Relaxed structures: Fm-3m Co2MnGe(110) on Pm-3m CsPbBr3(110)

2 cells of Co2MnGe(110) on 1 of CsPbBr3(110), with [001] along [001]; the film is strained by +3.7% and +3.7% in the plane and −4.1% along its normal. The learned potential PET-MAD placed the film on the substrate, for up to three pairs of terminations. DFT then relaxed up to 6 Å on each side of the interface, with the rest of the substrate held and the rest of the film rigid, and the same atoms of each slab alone.

The interface (15 Br, 24 Co, 5 Cs, 12 Ge, 12 Mn and 5 Pb atoms), relaxed in r2SCAN+rVV10:
73
Lattice="5.8804 0 0 0 8.3162 0 0 0 44.8" pbc="T T F"
Br 2.937 7.054 7.107
Pb 2.934 4.54 8.32
Br 5.876 4.296 8.717
Cs 5.878 8.3 8.89
Br 2.932 1.883 10.313
Br 2.944 5.786 10.863
Br 0 0 12.59
Pb 2.94 0 12.59
Cs 0 4.158 12.59
Br 2.94 2.079 14.669
Br 2.94 6.237 14.669
Cs 0 0 16.748
Br 0 4.158 16.748
Pb 2.94 4.158 16.748
Br 2.94 2.079 18.827
Br 2.94 6.237 18.827
Br 0 0 20.906
Pb 2.94 0 20.906
Cs 0 4.158 20.906
Br 2.936 6.089 22.864
Br 2.944 1.988 23.152
Cs 0.021 8.202 24.316
Br 5.824 4.201 24.975
Pb 2.914 4.087 25.496
Br 2.976 8.002 26.171
Co 4.543 4.014 27.933
Ge 0.047 1.935 28.028
Mn 2.986 1.975 27.97
Co 1.434 4.014 27.951
Mn 2.986 6.076 27.977
Ge 0.047 6.118 28.079
Co 1.439 8.195 28.081
Co 4.528 8.195 28.078
Ge 2.987 4.026 29.924
Co 1.515 1.948 29.97
Co 4.455 1.949 29.969
Mn 0.043 4.024 29.974
Co 1.52 6.106 29.978
Co 4.45 6.105 29.976
Mn 0.043 8.192 29.979
Ge 2.985 8.187 29.977
Ge 0.045 1.952 31.929
Mn 2.985 1.951 31.934
Co 1.531 4.026 31.922
Co 4.439 4.026 31.923
Ge 0.044 6.105 31.933
Mn 2.985 6.104 31.94
Co 1.523 8.185 31.924
Co 4.446 8.185 31.925
Co 1.515 1.955 33.891
Co 4.455 1.955 33.891
Mn 0.044 4.034 33.891
Ge 2.985 4.034 33.891
Co 1.515 6.113 33.891
Co 4.455 6.113 33.891
Mn 0.044 8.192 33.891
Ge 2.985 8.192 33.891
Ge 0.044 1.955 35.813
Mn 2.985 1.955 35.813
Co 1.515 4.034 35.813
Co 4.455 4.034 35.813
Ge 0.044 6.113 35.813
Mn 2.985 6.113 35.813
Co 1.515 8.192 35.813
Co 4.455 8.192 35.813
Co 1.515 1.955 37.735
Co 4.455 1.955 37.735
Mn 0.044 4.034 37.735
Ge 2.985 4.034 37.735
Co 1.515 6.113 37.735
Co 4.455 6.113 37.735
Mn 0.044 8.192 37.735
Ge 2.985 8.192 37.735

The strained slab of Fm-3m Co2MnGe(110) alone (24 Co, 12 Ge and 12 Mn atoms), relaxed in r2SCAN+rVV10:
48
Lattice="5.8804 0 0 0 8.3162 0 0 0 23.04" pbc="T T F"
Mn 2.983 2.022 6.614
Co 1.438 4.101 6.602
Co 4.529 4.101 6.602
Mn 2.983 6.18 6.614
Co 1.438 8.259 6.602
Co 4.529 8.259 6.602
Ge 0.043 2.022 6.652
Ge 0.043 6.18 6.652
Ge 2.984 4.101 8.528
Ge 2.984 8.259 8.528
Co 1.505 2.022 8.576
Co 4.462 2.022 8.576
Mn 0.043 4.101 8.592
Co 1.505 6.18 8.576
Co 4.462 6.18 8.576
Mn 0.043 8.259 8.592
Ge 0.043 2.022 10.528
Mn 2.984 2.022 10.527
Co 1.541 4.101 10.523
Co 4.426 4.101 10.523
Ge 0.043 6.18 10.528
Mn 2.984 6.18 10.527
Co 1.541 8.259 10.523
Co 4.426 8.259 10.523
Co 1.514 2.022 12.481
Co 4.454 2.022 12.481
Mn 0.043 4.101 12.481
Ge 2.984 4.101 12.481
Co 1.514 6.18 12.481
Co 4.454 6.18 12.481
Mn 0.043 8.259 12.481
Ge 2.984 8.259 12.481
Ge 0.043 2.022 14.403
Mn 2.984 2.022 14.403
Co 1.514 4.101 14.403
Co 4.454 4.101 14.403
Ge 0.043 6.18 14.403
Mn 2.984 6.18 14.403
Co 1.514 8.259 14.403
Co 4.454 8.259 14.403
Co 1.514 2.022 16.326
Co 4.454 2.022 16.326
Mn 0.043 4.101 16.326
Ge 2.984 4.101 16.326
Co 1.514 6.18 16.326
Co 4.454 6.18 16.326
Mn 0.043 8.259 16.326
Ge 2.984 8.259 16.326
